Relaxed crystal structures

Li2SrMg2 (R-3m), relaxed in r2SCAN:
{"group": "R-3m", "cell": {"a": 5.273, "c": 16.786}, "sites": [["Li", "6c", 0, 0, 0.4221], ["Sr", "3a", 0, 0, 0], ["Mg", "6c", 0, 0, 0.2069]]}

SrAg2Bi2 (P4/nmm), relaxed in r2SCAN:
{"group": "P4/nmm", "origin": 2, "cell": {"a": 4.785, "c": 12.408}, "sites": [["Sr", "2c", 0.25, 0.25, 0.2351], ["Ag", "2a", 0.75, 0.25, 0], ["Ag", "2c", 0.25, 0.25, 0.6417], ["Bi", "2b", 0.75, 0.25, 0.5], ["Bi", "2c", 0.25, 0.25, 0.8643]]}

Li2SrBi2 (P4/nmm), relaxed in r2SCAN:
{"group": "P4/nmm", "origin": 2, "cell": {"a": 4.706, "c": 12.211}, "sites": [["Sr", "2c", 0.25, 0.25, 0.2386], ["Li", "2a", 0.75, 0.25, 0], ["Li", "2c", 0.25, 0.25, 0.6411], ["Bi", "2b", 0.75, 0.25, 0.5], ["Bi", "2c", 0.25, 0.25, 0.8614]]}

SrCa2Zn2 (Cmmm), relaxed in r2SCAN:
{"group": "Cmmm", "cell": {"a": 4.402, "b": 16.538, "c": 4.371}, "sites": [["Sr", "2a", 0, 0, 0], ["Ca", "4j", 0, 0.3439, 0.5], ["Zn", "4i", 0, 0.2079, 0]]}

SrZn2Sb2 (I4/mmm), relaxed in r2SCAN:
{"group": "I4/mmm", "cell": {"a": 4.269, "c": 14.444}, "sites": [["Sr", "2a", 0, 0, 0], ["Zn", "4d", 0, 0.5, 0.25], ["Sb", "4e", 0, 0, 0.3683]]}

SrPd2Zn2 (I4/mmm), relaxed in r2SCAN:
{"group": "I4/mmm", "cell": {"a": 4.294, "c": 21.368}, "sites": [["Sr", "4e", 0, 0, 0.1303], ["Pd", "4d", 0, 0.5, 0.25], ["Pd", "4e", 0, 0, 0.434], ["Zn", "4c", 0, 0.5, 0], ["Zn", "4e", 0, 0, 0.3141]]}

SrPd2Zn2 (I4/mmm), relaxed in r2SCAN:
{"group": "I4/mmm", "cell": {"a": 4.283, "c": 10.855}, "sites": [["Sr", "2a", 0, 0, 0], ["Zn", "4d", 0, 0.5, 0.25], ["Pd", "4e", 0, 0, 0.3756]]}

SrRh2B2 (I4/mmm), relaxed in r2SCAN:
{"group": "I4/mmm", "cell": {"a": 3.889, "c": 10.594}, "sites": [["Sr", "2a", 0, 0, 0], ["Rh", "4d", 0, 0.5, 0.25], ["B", "4e", 0, 0, 0.3251]]}
